Relaxed structures from a DFT study of a Si vacancy near the interface of SiO2 on 4H-SiC(11-20)

They can include metastable forms and reference structures, such as a clean host or a free molecule. Learned potentials proposed many of the starting structures, and made any amorphous part.

A periodic cell (C160H8O114Si211, charge -1, net moment 1 μB), relaxed in HSE06:
493
Lattice="10.6618 10.0772 0 -10.6618 10.0772 0 0.455 0.5969 26.1351" pbc="T T T"
C -4.247 9.511 0.611
C 6.509 9.5 0.601
Si -7.994 10.164 0.642
Si 2.826 10.21 0.641
C -7.87 12.115 0.611
C 2.849 12.125 0.599
C 8.125 12.147 0.575
C -2.547 12.184 0.552
C -6.125 7.063 0.655
C 4.622 7.073 0.708
Si -4.332 7.607 0.665
Si 6.45 7.625 0.713
Si 8.243 10.182 0.734
Si -2.543 10.275 0.733
Si 4.578 15.253 0.738
Si 0.998 2.586 0.794
C 0.93 4.497 0.813
C -4.32 4.571 0.844
Si 4.604 5.182 0.757
Si -0.734 5.33 0.815
C -0.592 7.203 0.755
C -9.683 9.472 0.785
C 1.099 9.493 0.762
Si 1.049 12.672 0.78
Si -4.312 12.825 0.802
Si 6.355 12.769 0.796
C 0.973 14.544 0.791
Si -0.667 15.389 0.827
O -0.336 16.981 0.769
Si 1.096 17.768 0.79
Si 1.201 7.649 0.905
C -4.282 14.704 0.867
Si -1.642 2.695 2.157
C -3.393 7.095 2.224
Si -6.979 7.709 2.237
Si -1.612 7.755 2.24
C -7 9.605 2.197
C -1.643 9.643 2.241
C 3.704 9.602 2.206
Si -10.552 10.114 2.238
Si -5.234 10.215 2.153
Si 0.134 10.229 2.23
Si 5.494 10.207 2.168
Si -6.977 12.718 2.188
Si 3.708 12.733 2.196
Si -1.629 12.795 2.15
C 0.089 1.972 2.276
C 3.695 4.533 2.259
C -1.634 4.598 2.291
Si 1.92 5.138 2.303
Si -3.409 5.207 2.325
C 7.436 7.185 2.318
Si 3.743 7.698 2.27
C 8.989 9.421 2.335
C -5.202 12.108 2.263
C 0.127 12.111 2.268
C 5.468 12.095 2.276
C 3.688 14.617 2.253
C -1.61 14.683 2.276
Si 1.915 15.246 2.284
Si -3.351 15.342 2.348
C 1.943 17.116 2.309
C 2.002 7.013 2.391
C -1.889 17.986 2.693
C -4.31 9.609 3.72
Si -7.877 10.222 3.748
C -7.875 12.118 3.748
C 2.79 12.133 3.746
C 8.131 12.137 3.735
C -2.527 12.158 3.724
C -0.892 17.279 3.685
Si 0.997 2.638 3.792
C 1.015 4.532 3.826
C -4.315 4.559 3.826
Si -0.748 5.195 3.816
Si 4.588 5.188 3.792
C -6.067 7.09 3.765
C -0.742 7.1 3.79
C 4.623 7.086 3.795
Si -4.296 7.724 3.759
Si 1.042 7.704 3.829
Si 6.389 7.738 3.805
C -9.646 9.599 3.814
C 1.037 9.595 3.767
C 6.348 9.613 3.759
Si 2.811 10.237 3.751
Si 8.125 10.233 3.79
Si -2.539 10.263 3.761
Si 6.354 12.742 3.794
Si -4.31 12.759 3.782
Si 1.007 12.765 3.793
C -4.295 14.655 3.824
C 1 14.658 3.816
Si -0.777 15.335 3.789
Si 4.575 15.269 3.785
Si 0.975 17.805 3.759
Si 0.126 0.154 5.329
C 0.122 2.046 5.34
Si -1.649 2.676 5.298
C -1.647 4.568 5.339
C 3.69 4.562 5.325
Si -3.422 5.2 5.339
Si 1.913 5.185 5.34
C -3.414 7.097 5.306
C 7.242 7.101 5.346
Si -6.992 7.716 5.287
Si -1.641 7.725 5.313
Si 3.7 7.713 5.316
C -6.979 9.604 5.295
C -1.648 9.617 5.299
C 3.684 9.605 5.302
C 9.004 9.627 5.341
Si -5.205 10.236 5.276
Si 0.134 10.24 5.304
Si 5.456 10.241 5.299
C -5.201 12.131 5.314
C 0.126 12.133 5.324
C 5.455 12.133 5.328
Si -6.983 12.748 5.289
Si -1.645 12.776 5.287
Si 3.679 12.758 5.295
C 3.677 14.647 5.319
C -1.643 14.669 5.328
Si 1.9 15.281 5.33
C 1.874 17.17 5.311
Si -1.663 17.825 5.323
C 1.923 7.084 5.355
Si -3.422 15.286 5.352
C -6.094 7.096 6.828
Si -4.314 7.723 6.831
C -4.314 9.612 6.826
C 1.016 9.61 6.85
C 6.342 9.614 6.848
Si -7.869 10.237 6.834
Si -2.537 10.246 6.833
Si 2.793 10.239 6.838
C -7.87 12.132 6.835
C -2.538 12.143 6.832
C 2.789 12.134 6.836
C 8.117 12.142 6.848
Si 4.571 15.28 6.849
Si 1.014 2.677 6.864
C -4.316 4.573 6.87
C 1.021 4.567 6.876
Si -0.754 5.201 6.861
Si 4.576 5.198 6.858
C -0.751 7.099 6.853
C 4.58 7.094 6.854
Si 1.026 7.719 6.868
Si 6.35 7.725 6.861
C -9.645 9.61 6.868
Si 8.118 10.25 6.858
Si -4.317 12.758 6.851
Si 1.014 12.761 6.859
Si 6.342 12.761 6.859
C -4.312 14.646 6.875
C 1.018 14.648 6.87
Si -0.754 15.287 6.857
C -0.753 17.18 6.851
Si 1.018 17.801 6.854
C 0.121 2.061 8.409
Si -1.654 2.687 8.386
C -1.645 4.576 8.394
C 3.687 4.568 8.394
Si -3.42 5.206 8.392
Si 1.913 5.202 8.403
C -3.418 7.101 8.372
C 1.915 7.098 8.402
C 7.247 7.1 8.391
Si -6.973 7.721 8.365
Si -1.643 7.726 8.38
Si 3.69 7.72 8.379
C -6.979 9.609 8.375
C -1.652 9.615 8.375
C 3.678 9.609 8.38
C 9.009 9.616 8.392
Si -5.205 10.241 8.368
Si 0.124 10.245 8.385
Si 5.453 10.244 8.382
C -5.206 12.135 8.391
C 0.122 12.139 8.403
C 5.452 12.138 8.398
Si -6.985 12.756 8.371
Si -1.653 12.765 8.378
Si 3.675 12.759 8.373
C 3.685 14.647 8.388
C -1.644 14.653 8.389
Si -3.419 15.282 8.398
Si 1.911 15.281 8.396
C 1.915 17.176 8.389
Si -1.641 17.804 8.384
Si 0.125 20.322 8.395
Si 1.009 2.686 9.947
C -4.305 4.574 9.932
C 1.026 4.574 9.944
Si -0.748 5.207 9.918
Si 4.582 5.201 9.924
C -6.073 7.095 9.891
C -0.743 7.102 9.915
C 4.589 7.095 9.903
Si -4.3 7.725 9.905
Si 1.028 7.727 9.929
Si 6.363 7.726 9.917
C -9.651 9.618 9.934
C -4.319 9.615 9.91
C 1.008 9.619 9.928
C 6.341 9.616 9.921
Si -7.874 10.239 9.911
Si -2.543 10.245 9.909
Si 2.785 10.24 9.914
Si 8.118 10.245 9.92
C -7.879 12.132 9.901
C -2.546 12.14 9.918
C 2.782 12.132 9.902
C 8.114 12.14 9.925
Si -4.322 12.761 9.931
Si 1.009 12.764 9.944
Si 6.339 12.763 9.936
C -4.305 14.65 9.934
C 1.026 14.651 9.938
Si -0.748 15.284 9.915
Si 4.581 15.279 9.919
C -0.741 17.179 9.916
Si 1.03 17.804 9.922
C -3.383 7.104 11.434
C 7.28 7.103 11.443
Si -6.959 7.711 11.418
Si -1.613 7.735 11.45
Si 3.702 7.712 11.427
C -6.986 9.601 11.448
C -1.658 9.621 11.445
Si -5.223 10.25 11.443
Si -6.997 12.755 11.428
Si 3.663 12.756 11.429
C -1.63 14.655 11.448
C 0.107 2.079 11.509
Si -1.663 2.69 11.457
C -1.63 4.578 11.451
C 3.694 4.561 11.46
Si -3.407 5.207 11.457
Si 1.928 5.209 11.473
C 1.928 7.103 11.458
C 3.674 9.602 11.452
C 9.004 9.621 11.453
Si 0.117 10.257 11.466
Si 5.438 10.251 11.452
C -5.221 12.142 11.474
C 5.439 12.143 11.479
C 0.107 12.156 11.507
Si -1.663 12.767 11.453
C 3.694 14.638 11.455
Si -3.407 15.284 11.46
Si 1.928 15.285 11.468
C 1.929 17.179 11.451
Si -1.612 17.811 11.452
Si 0.118 20.334 11.47
C -6.012 7.035 12.888
C 4.65 7.036 12.898
Si -4.28 7.74 12.941
C -7.931 12.111 12.906
C 2.73 12.112 12.908
C -4.285 4.571 13.011
C 1.08 4.623 13.046
Si -0.712 5.232 12.96
Si 4.596 5.159 13
C -0.707 7.114 12.993
Si 1.074 7.745 13.007
Si 6.383 7.74 12.95
C -4.36 9.63 12.975
C 0.997 9.621 13.001
C 6.302 9.631 12.984
Si -7.899 10.232 12.979
Si -2.582 10.227 12.974
Si 2.763 10.232 12.983
Si 8.081 10.227 12.981
C -2.582 12.124 12.985
C 8.079 12.124 12.987
Si -4.336 12.764 13.026
Si 6.326 12.764 13.03
C -4.285 14.647 13.012
C 1.08 14.699 13.041
Si 4.596 15.236 12.995
Si -0.712 15.309 12.958
C -0.706 17.191 12.993
Si 1.074 17.821 13.001
C 0.998 19.697 13.002
Si 1.013 2.724 13.055
Si 1.013 12.801 13.055
Si -1.687 2.734 14.428
Si -6.802 7.685 14.384
Si 3.863 7.686 14.395
Si -7.095 12.674 14.425
Si 3.567 12.675 14.426
Si -1.688 12.811 14.429
C -1.627 4.614 14.466
Si -3.378 5.305 14.484
C -3.401 7.164 14.489
C 2.078 7.212 14.53
C 7.263 7.164 14.497
Si -1.642 7.703 14.513
C -6.949 9.526 14.475
C 3.714 9.528 14.479
C -1.677 9.559 14.454
C 8.987 9.559 14.459
Si 0.031 10.22 14.497
Si 10.695 10.219 14.5
C -1.626 14.69 14.464
Si -3.375 15.382 14.485
C 2.077 17.287 14.522
Si -1.639 17.78 14.514
C 0.057 2.041 14.581
C 3.724 4.499 14.584
Si 1.992 5.331 14.591
Si -5.22 10.224 14.561
Si 5.444 10.225 14.571
C -5.308 12.121 14.553
C 0.055 12.118 14.584
C 5.354 12.123 14.559
C 3.724 14.578 14.579
Si 1.992 15.407 14.585
H -2.171 9.935 15.357
H 8.497 9.932 15.365
H -7.785 12.162 15.626
H 2.874 12.168 15.627
O -5.901 7.274 15.72
O 4.765 7.276 15.731
O -4.231 5.013 15.845
O 0.959 5.067 15.817
O -0.964 6.926 15.836
O -7.605 9.482 15.782
O -4.463 9.474 15.814
O 0.558 9.47 15.847
O 3.056 9.49 15.785
O 6.201 9.473 15.824
O -5.185 12.769 15.849
O -4.226 15.085 15.845
O 0.961 15.138 15.811
O -0.959 17.002 15.835
O 0.562 19.545 15.849
Si -0.647 5.319 15.898
O 8.452 12.424 15.949
O 5.472 12.774 15.854
Si -0.644 15.395 15.896
Si 1.784 18.489 15.949
O 0.331 2.443 15.966
Si -4.368 7.831 15.959
Si 6.302 7.829 15.973
Si 1.785 8.421 15.953
O -2.211 12.424 15.951
O 0.328 12.515 15.972
Si -5.666 14.356 15.977
Si 4.989 14.362 15.978
Si -0.979 2.815 16.923
Si -0.981 12.894 16.927
O -1.062 4.432 17.2
O -1.06 14.511 17.199
O 1.663 17.7 17.341
O 4.387 4.603 17.421
O -3.724 7.513 17.417
O 6.954 7.506 17.428
O 1.672 7.652 17.357
O 4.368 14.688 17.417
O -0.979 2.075 18.318
O -0.988 12.165 18.331
Si -3.506 8.136 18.911
Si 7.195 8.131 18.923
Si 1.724 17.894 18.942
Si 1.724 7.867 18.954
O -2.067 8.89 18.982
O 8.616 8.917 18.962
Si -6.084 14.4 18.991
Si 4.548 14.389 18.986
O -4.813 9.064 19.146
O -7.369 8.09 19.209
O 3.29 8.137 19.24
O 5.873 9.034 19.162
O 0.605 8.978 19.334
O -6.594 12.928 19.319
O 3.92 12.966 19.316
O 0.621 19.008 19.338
O 6.111 14.378 19.36
O -4.531 14.483 19.399
O -6.924 10.476 19.631
O 3.827 10.51 19.629
O 3.735 5.386 19.834
O 1.409 16.569 19.826
Si -1.321 2.141 19.892
O 1.404 6.56 19.855
Si -6.26 9.053 19.859
Si 4.434 9.066 19.88
Si -1.351 12.233 19.901
O 3.775 15.478 19.864
Si -0.845 9.248 20.005
Si -0.826 19.313 20.006
O -3.469 7.082 20.123
O -2.893 12.599 20.142
O 7.792 12.553 20.142
O 1.758 2.069 20.227
O 7.275 7.1 20.155
Si -7.322 11.867 20.261
Si 3.313 11.851 20.278
O 1.713 12.02 20.292
O -1.015 10.777 20.458
O 9.722 10.775 20.45
Si 6.885 13.777 20.649
O -0.463 3.257 20.673
O -0.466 13.31 20.707
Si -3.774 13.832 20.676
Si 2.489 5.776 20.777
Si 2.485 15.804 20.776
Si 1.016 3.057 21.269
O -2.928 4.884 21.321
Si 1.005 13.064 21.305
O 1.797 14.469 21.35
O 1.76 4.48 21.366
O -0.92 8.454 21.399
O -6.076 8.665 21.412
O 4.606 8.695 21.439
O -2.886 14.976 21.363
O -0.947 18.512 21.381
Si -3.486 6.37 21.575
Si -3.407 16.478 21.617
O -6.91 11.896 21.816
O 3.732 11.89 21.832
O 5.836 13.306 21.755
O -4.831 13.366 21.782
O 3.079 6.641 22.013
O 3.026 16.698 22.016
O -5 6.385 22.15
O 5.726 6.43 22.166
Si -6.251 7.386 22.386
Si 4.459 7.404 22.403
O 1.043 2.401 22.742
O -2.543 7.03 22.704
Si -5.637 12.321 22.695
Si 5.028 12.288 22.692
Si -1.662 8.374 22.826
O 0.998 12.414 22.792
O -2.465 17.1 22.768
Si -1.59 18.464 22.872
O -4.724 11.042 22.997
O 5.917 11.002 23.017
O 8.013 9.587 23.142
O -2.654 9.598 23.155
O -6.238 7.904 23.907
O 4.445 7.887 23.938
Si 7.22 10.735 23.938
Si -3.449 10.76 23.946
O -0.525 8.278 23.979
O -2.552 12.114 23.968
O 8.09 12.102 23.955
O -0.432 18.52 23.975
O -0.616 3.766 24.07
O -6.113 12.988 24.07
O 4.571 12.986 24.058
O -0.594 13.864 24.119
Si 0.873 3.145 24.161
Si 0.877 13.21 24.191
O 2.241 4.026 24.369
O 2.252 14.075 24.358
O -3.051 4.53 24.485
O -3.019 14.653 24.501
Si 0.161 19.984 24.655
Si -1.991 3.276 24.799
Si -1.992 13.382 24.8
Si 3.661 13.725 25.148
Si 3.637 3.646 25.169
Si -6.719 8.348 25.377
Si 4.024 8.335 25.422
Si -0.345 8.961 25.428
O 6.543 10.43 25.398
O -4.167 10.481 25.395
Si -2.885 5.766 25.545
O -3.215 7.384 25.484
O 7.476 7.417 25.498
O -6.811 9.975 25.515
O 3.911 9.97 25.511
O 0.763 2.455 25.623
O 4.34 5.063 25.591
O 0.994 9.917 25.551
O -1.491 10.101 25.556
O 9.425 10.219 25.55
O 0.797 12.491 25.641
O 4.331 15.151 25.557
Si -2.838 15.893 25.559
O 2.441 17.844 25.634
O -1.276 5.635 25.714
O 2.537 7.722 25.748
O -1.234 15.79 25.739
H 6.035 12.93 25.767
H -4.623 13.022 25.756
H 1.91 5.473 26.068
H 1.933 15.562 26.054

A periodic cell (C160H8O114Si211, charge -2), relaxed in HSE06:
493
Lattice="10.6618 10.0772 0 -10.6618 10.0772 0 0.455 0.5969 26.1351" pbc="T T T"
C -4.247 9.511 0.612
C 6.514 9.496 0.602
Si -7.997 10.161 0.641
Si 2.827 10.209 0.645
C -7.871 12.115 0.612
C 2.846 12.126 0.601
C -2.547 12.182 0.553
C 8.124 12.15 0.574
C -6.124 7.062 0.655
C 4.623 7.071 0.708
Si -4.331 7.606 0.666
Si 6.459 7.615 0.716
Si 8.252 10.178 0.742
Si -2.543 10.274 0.735
Si 4.578 15.253 0.741
Si 0.998 2.589 0.801
C 0.932 4.499 0.815
C -4.32 4.573 0.845
Si 4.604 5.182 0.759
Si -0.732 5.329 0.82
C -0.59 7.203 0.757
C -9.687 9.472 0.772
C 1.099 9.493 0.762
Si 1.047 12.676 0.785
Si -4.314 12.821 0.802
Si 6.356 12.769 0.798
C 0.966 14.547 0.793
Si -0.677 15.397 0.84
O -0.345 16.987 0.781
Si 1.089 17.766 0.795
Si 1.205 7.649 0.909
C -4.287 14.694 0.865
Si -1.647 2.687 2.168
C -3.393 7.094 2.225
Si -6.981 7.708 2.237
Si -1.611 7.754 2.242
C -7.002 9.604 2.196
C -1.642 9.641 2.241
C 3.704 9.601 2.204
Si -10.566 10.112 2.231
Si -5.237 10.214 2.154
Si 0.135 10.228 2.232
Si 5.497 10.206 2.169
Si -6.976 12.719 2.191
Si 3.711 12.732 2.198
Si -1.63 12.798 2.155
C 0.091 1.974 2.277
C 3.697 4.533 2.262
C -1.633 4.597 2.293
Si 1.924 5.14 2.306
Si -3.409 5.205 2.328
C 7.416 7.162 2.292
Si 3.758 7.696 2.282
C 8.991 9.452 2.325
C -5.202 12.105 2.264
C 0.126 12.109 2.271
C 5.468 12.098 2.274
C 3.687 14.617 2.253
C -1.613 14.681 2.282
Si 1.912 15.247 2.286
Si -3.355 15.349 2.345
C 1.946 17.117 2.308
C 2.006 7.014 2.393
C -2.014 18.065 2.904
C -4.311 9.607 3.721
Si -7.884 10.219 3.746
C -7.875 12.116 3.749
C 2.792 12.13 3.747
C 8.128 12.131 3.743
C -2.528 12.154 3.726
C -0.864 17.255 3.699
Si 0.997 2.637 3.792
C 1.016 4.534 3.828
C -4.317 4.559 3.828
Si -0.748 5.193 3.818
Si 4.595 5.203 3.795
C -6.068 7.09 3.766
C -0.741 7.1 3.792
C 4.642 7.095 3.803
Si -4.298 7.722 3.759
Si 1.046 7.703 3.831
Si 6.468 7.759 3.787
C -9.649 9.595 3.808
C 1.038 9.594 3.769
C 6.333 9.627 3.756
Si 2.816 10.234 3.751
Si 8.128 10.182 3.781
Si -2.54 10.262 3.761
Si 6.361 12.735 3.796
Si -4.31 12.76 3.783
Si 1.01 12.763 3.795
C -4.295 14.649 3.824
C 1.003 14.649 3.818
Si -0.772 15.343 3.791
Si 4.574 15.268 3.785
Si 0.963 17.794 3.758
Si 0.122 0.153 5.326
C 0.123 2.048 5.339
Si -1.654 2.67 5.292
C -1.646 4.567 5.342
C 3.691 4.562 5.325
Si -3.421 5.197 5.338
Si 1.916 5.186 5.34
C -3.414 7.096 5.307
Si -6.997 7.715 5.286
Si -1.641 7.723 5.314
Si 3.711 7.711 5.308
C -6.981 9.603 5.294
C -1.648 9.616 5.3
C 3.683 9.604 5.305
Si -5.208 10.234 5.275
Si 0.134 10.239 5.303
Si 5.457 10.239 5.292
C -5.202 12.128 5.315
C 0.126 12.13 5.326
C 5.454 12.133 5.33
Si -6.983 12.749 5.288
Si -1.645 12.778 5.287
Si 3.681 12.756 5.294
C 3.677 14.646 5.321
C -1.643 14.663 5.329
Si 1.899 15.281 5.329
C 1.875 17.168 5.312
Si -1.689 17.844 5.253
C 1.925 7.084 5.358
C 7.235 7.084 5.357
C 9.011 9.64 5.351
Si -3.421 15.285 5.351
C -6.094 7.095 6.829
Si -4.315 7.721 6.83
C -4.315 9.61 6.826
C 6.343 9.612 6.847
Si -7.872 10.234 6.832
Si -2.538 10.245 6.832
Si 2.793 10.238 6.835
C -7.87 12.13 6.836
C -2.538 12.139 6.834
C 2.788 12.133 6.837
Si 4.57 15.279 6.847
C -0.766 17.187 6.844
Si 1.002 17.798 6.847
Si 1.013 2.676 6.86
C -4.316 4.573 6.871
C 1.021 4.566 6.878
Si -0.753 5.2 6.86
Si 4.578 5.198 6.856
C -0.751 7.098 6.855
C 4.579 7.092 6.858
Si 1.027 7.718 6.867
Si 6.353 7.72 6.854
C -9.644 9.61 6.867
C 1.015 9.608 6.852
Si 8.121 10.248 6.854
C 8.116 12.143 6.852
Si -4.318 12.756 6.851
Si 1.012 12.763 6.858
Si 6.342 12.76 6.858
C -4.314 14.638 6.878
C 1.015 14.648 6.87
Si -0.759 15.301 6.852
C 0.12 2.061 8.409
Si -1.655 2.686 8.383
C -1.645 4.575 8.395
C 3.686 4.567 8.395
Si -3.42 5.205 8.39
Si 1.913 5.201 8.402
C -3.418 7.1 8.373
C 1.915 7.098 8.404
C 7.245 7.099 8.393
Si -6.977 7.719 8.361
Si -1.643 7.725 8.379
Si 3.69 7.719 8.376
C -6.98 9.607 8.375
C -1.653 9.614 8.377
C 3.678 9.609 8.382
C 9.007 9.616 8.395
Si -5.207 10.239 8.367
Si 0.124 10.245 8.383
Si 5.454 10.242 8.377
C -5.208 12.132 8.393
C 0.12 12.138 8.404
C 5.45 12.137 8.4
Si -6.985 12.755 8.369
Si -1.653 12.767 8.375
Si 3.675 12.758 8.371
C 3.684 14.647 8.389
C -1.645 14.652 8.389
Si -3.419 15.282 8.394
Si 1.908 15.282 8.392
C 1.912 17.176 8.387
Si -1.64 17.802 8.372
Si 0.122 20.319 8.389
Si 1.008 2.685 9.944
C -4.306 4.574 9.933
C 1.026 4.574 9.945
Si -0.749 5.206 9.916
Si 4.582 5.2 9.922
C -6.074 7.094 9.891
C -0.743 7.102 9.917
C 4.588 7.094 9.905
Si -4.301 7.724 9.902
Si 1.028 7.727 9.927
Si 6.364 7.725 9.914
C -9.652 9.618 9.933
C -4.319 9.613 9.911
C 1.008 9.619 9.929
C 6.34 9.615 9.922
Si -7.876 10.238 9.908
Si -2.543 10.245 9.907
Si 2.786 10.239 9.912
Si 8.118 10.243 9.917
C -7.879 12.131 9.902
C -2.547 12.139 9.919
C 2.78 12.132 9.903
C 8.113 12.14 9.926
Si -4.323 12.761 9.928
Si 1.008 12.765 9.942
Si 6.338 12.761 9.933
C -4.306 14.649 9.936
C 1.025 14.651 9.938
Si -0.75 15.286 9.911
Si 4.58 15.278 9.916
C -0.743 17.179 9.918
Si 1.027 17.803 9.917
C -3.383 7.103 11.434
C 7.279 7.103 11.444
Si -6.96 7.71 11.415
Si -1.614 7.734 11.448
Si 3.702 7.711 11.426
C -6.987 9.601 11.448
C -1.659 9.621 11.446
Si -5.224 10.249 11.441
Si 5.438 10.25 11.45
Si -6.998 12.755 11.426
Si 3.662 12.755 11.427
C -1.631 14.655 11.449
Si -1.613 17.811 11.449
C 0.106 2.079 11.51
Si -1.664 2.689 11.455
C -1.631 4.578 11.452
C 3.693 4.56 11.461
Si -3.408 5.206 11.455
Si 1.927 5.208 11.472
C 1.927 7.103 11.46
C 3.674 9.601 11.453
C 9.003 9.621 11.454
Si 0.116 10.257 11.464
C -5.222 12.141 11.475
C 5.438 12.142 11.48
C 0.106 12.156 11.507
Si -1.664 12.767 11.451
C 3.693 14.637 11.455
Si -3.408 15.283 11.457
Si 1.926 15.285 11.465
C 1.928 17.179 11.451
Si 0.116 20.333 11.467
C -6.013 7.035 12.888
C 4.65 7.035 12.9
Si -4.28 7.739 12.94
Si 6.383 7.74 12.949
C -7.932 12.111 12.907
C 2.729 12.112 12.909
C -4.286 4.57 13.011
C 1.08 4.622 13.047
Si -0.713 5.232 12.959
Si 4.596 5.158 12.998
C -0.708 7.114 12.994
Si 1.074 7.745 13.006
C -4.36 9.629 12.975
C 0.997 9.621 13.002
C 6.301 9.63 12.985
Si -7.9 10.231 12.977
Si -2.582 10.227 12.973
Si 2.763 10.232 12.982
Si 8.081 10.226 12.979
C -2.583 12.124 12.985
C 8.078 12.124 12.988
Si -4.337 12.764 13.025
Si 6.325 12.764 13.029
C -4.286 14.647 13.013
C 1.079 14.698 13.04
Si 4.595 15.235 12.993
Si -0.713 15.309 12.955
C -0.707 17.19 12.994
Si 1.073 17.821 12.998
C 0.997 19.697 13.002
Si 1.012 2.723 13.053
Si 1.012 12.801 13.053
Si -1.688 2.734 14.427
Si -6.803 7.684 14.382
Si 3.864 7.686 14.396
Si -7.096 12.674 14.424
Si 3.566 12.675 14.425
Si -1.689 12.811 14.428
C -1.628 4.614 14.466
Si -3.379 5.305 14.483
C -3.402 7.165 14.49
C 2.079 7.213 14.532
C 7.262 7.165 14.498
Si -1.643 7.703 14.512
C -6.95 9.526 14.473
C 3.714 9.528 14.48
C -1.678 9.559 14.454
C 8.986 9.559 14.46
Si 0.03 10.22 14.496
Si 10.695 10.219 14.498
C -1.626 14.69 14.464
Si -3.376 15.382 14.483
C 2.077 17.286 14.521
Si -1.639 17.78 14.513
C 0.056 2.041 14.582
C 3.724 4.499 14.585
Si 1.992 5.331 14.591
Si -5.221 10.224 14.559
Si 5.444 10.225 14.569
C -5.309 12.121 14.552
C 0.054 12.118 14.583
C 5.353 12.123 14.559
C 3.723 14.578 14.579
Si 1.991 15.406 14.582
H -2.171 9.935 15.357
H 8.497 9.932 15.366
H -7.784 12.163 15.626
H 2.875 12.169 15.627
O -5.902 7.274 15.72
O 4.767 7.279 15.735
O -4.231 5.013 15.845
O 0.958 5.069 15.818
O -0.966 6.926 15.837
O -7.605 9.482 15.781
O -4.465 9.475 15.814
O 0.557 9.471 15.848
O 3.055 9.492 15.786
O 6.201 9.475 15.825
O -5.183 12.768 15.848
O -4.225 15.086 15.846
O 0.961 15.138 15.81
O -0.959 17.002 15.836
O 0.562 19.545 15.849
Si -0.648 5.319 15.897
O 8.45 12.425 15.949
O 5.472 12.774 15.855
Si -0.644 15.395 15.894
Si 1.784 18.489 15.947
O 0.329 2.443 15.967
Si -4.369 7.831 15.958
Si 6.305 7.831 15.973
Si 1.785 8.422 15.953
O -2.211 12.425 15.951
O 0.328 12.514 15.972
Si -5.665 14.355 15.976
Si 4.989 14.362 15.977
Si -0.981 2.817 16.922
Si -0.981 12.895 16.926
O -1.062 4.434 17.2
O -1.059 14.512 17.199
O 1.664 17.699 17.338
O 4.39 4.601 17.421
O -3.729 7.516 17.419
O 6.963 7.512 17.427
O 1.674 7.657 17.359
O 4.37 14.687 17.417
O -0.985 2.078 18.318
O -0.988 12.167 18.331
Si -3.509 8.138 18.912
Si 7.205 8.132 18.925
Si 1.728 17.894 18.939
Si 1.726 7.876 18.956
O -2.068 8.888 18.984
O 8.624 8.923 18.968
Si -6.079 14.402 18.992
Si 4.549 14.39 18.987
O -4.812 9.071 19.15
O -7.365 8.093 19.202
O 3.29 8.152 19.243
O 5.88 9.03 19.165
O 0.603 8.983 19.333
O -6.581 12.927 19.321
O 3.897 12.98 19.322
O 0.628 19.01 19.337
O 6.112 14.362 19.358
O -4.528 14.491 19.402
O -6.928 10.477 19.634
O 3.852 10.523 19.623
O 3.733 5.387 19.828
O 1.416 16.568 19.823
Si -1.316 2.144 19.895
O 1.409 6.569 19.857
Si -6.261 9.056 19.861
Si 4.442 9.073 19.883
Si -1.35 12.236 19.901
O 3.79 15.491 19.863
Si -0.847 9.249 20.007
Si -0.816 19.317 20.013
O -3.475 7.081 20.121
O -2.891 12.607 20.142
O 1.765 2.084 20.225
O 7.29 7.098 20.153
O 7.797 12.55 20.154
Si -7.317 11.871 20.264
Si 3.316 11.851 20.284
O 1.713 12.001 20.303
O 9.737 10.781 20.45
O -1.021 10.778 20.457
O -0.458 3.267 20.666
O -0.459 13.309 20.705
Si -3.773 13.84 20.681
Si 6.885 13.772 20.654
Si 2.494 5.783 20.778
Si 2.493 15.803 20.773
Si 1.02 3.066 21.27
O -2.931 4.885 21.318
Si 1.011 13.058 21.307
O 1.81 14.46 21.334
O 1.761 4.49 21.366
O -0.918 8.456 21.401
O -6.08 8.663 21.413
O 4.608 8.704 21.442
O -2.882 14.98 21.368
O -0.927 18.519 21.388
Si -3.488 6.371 21.576
Si -3.393 16.487 21.622
O -6.904 11.897 21.817
O 3.738 11.884 21.836
O 5.832 13.307 21.758
O -4.831 13.37 21.782
O 3.091 6.646 22.009
O 3.025 16.695 22.016
O -5.001 6.387 22.152
O 5.738 6.445 22.164
Si -6.254 7.386 22.391
Si 4.467 7.413 22.409
O 1.045 2.406 22.738
O -2.542 7.034 22.699
Si -5.634 12.325 22.7
Si 5.034 12.284 22.7
Si -1.661 8.377 22.829
O 1.001 12.418 22.796
O -2.444 17.106 22.764
Si -1.571 18.474 22.883
O -4.717 11.048 22.996
O 5.927 11.001 23.016
O 8.025 9.593 23.134
O -2.653 9.6 23.15
O -6.243 7.904 23.908
O 4.445 7.893 23.941
Si 7.233 10.736 23.944
O 8.087 12.113 23.948
O -0.525 8.279 23.98
Si -3.443 10.763 23.95
O -2.545 12.115 23.968
O -0.416 18.53 23.984
O -0.616 3.764 24.069
O -6.113 12.991 24.071
O 4.569 12.983 24.06
O -0.593 13.867 24.118
Si 0.872 3.142 24.164
Si 0.879 13.215 24.196
O 2.242 4.022 24.367
O 2.255 14.077 24.357
O -3.047 4.536 24.483
O -3.016 14.653 24.499
Si 0.172 20.005 24.672
Si -1.99 3.277 24.806
Si -1.99 13.386 24.806
Si 3.635 3.646 25.174
Si 3.662 13.725 25.154
Si -6.723 8.347 25.382
Si 4.028 8.336 25.431
Si -0.345 8.96 25.433
O 6.55 10.427 25.396
O -4.164 10.479 25.394
Si -2.882 5.766 25.549
O -3.211 7.385 25.483
O 7.458 7.411 25.476
O -6.808 9.975 25.513
O 3.911 9.972 25.511
O 9.418 10.241 25.532
O 0.763 2.46 25.629
O 4.337 5.063 25.591
O 0.99 9.921 25.552
O -1.494 10.097 25.555
O 0.797 12.494 25.644
O 4.333 15.151 25.556
Si -2.844 15.894 25.562
O 2.437 17.843 25.634
O -1.272 5.637 25.715
O 2.536 7.726 25.746
O -1.238 15.792 25.744
H 6.035 12.939 25.766
H -4.622 13.006 25.757
H 1.912 5.477 26.071
H 1.925 15.566 26.056
